Relaxed surfaces of BHS (R3m)

Miller indices refer to the conventional cell with roughly a = 3.0 Å, c = 13.7 Å. A slab's termination, or an adsorbate's site, needn't be the most stable one. Unless it was free, the lattice is the bulk crystal's, which may come from another functional.

A (0001) slab (3 B, 3 H and 3 S atoms), relaxed in r2SCAN+rVV10 with the first 3 atoms held:
9
Lattice="3.0443 0 0 -1.5221 2.6364 0 0 0 25.1594" pbc="T T F"
S 0 1.758 11.582
B 0 0 12.386
H 0 0 13.578
S 0 0 6.8
B 1.522 0.879 7.604
H 1.522 0.879 8.796
S 1.522 0.879 16.363
B 0 1.758 17.167
H 0 1.758 18.359

A (11-26) slab (10 B, 10 H and 10 S atoms), relaxed in r2SCAN+rVV10 with the first 10 atoms held:
30
Lattice="5.2728 0 0 1.7576 5.6684 0 0 0 26.228" pbc="T T F"
B 6.152 5.616 11.084
H 4.394 0.954 11.724
S 5.273 4.121 11.936
B 3.515 4.799 12.368
H 1.758 0.136 13.008
S 2.636 3.303 13.22
B 6.152 3.981 13.652
H 6.152 4.987 14.292
S 5.273 2.486 14.504
B 3.515 3.164 14.936
H 1.159 3.158 6.605
B 1.804 2.51 7.364
S 3.539 2.778 7.394
S 0.864 1.188 8.225
B 4.372 1.835 8.818
S 3.526 0.177 9.359
H 4.537 2.533 9.767
B 1.782 0.804 9.88
H 1.812 1.744 10.612
S 2.64 4.946 10.646
H 3.531 4.188 15.55
S 2.64 1.724 15.885
B 0.894 2.459 16.219
H 6.177 3.523 16.761
S 5.25 1.106 17.243
B 3.486 1.913 17.617
H 3.651 3.065 17.89
B 0.931 0.778 18.777
S 2.661 0.934 19.023
H 0.293 0.288 19.651
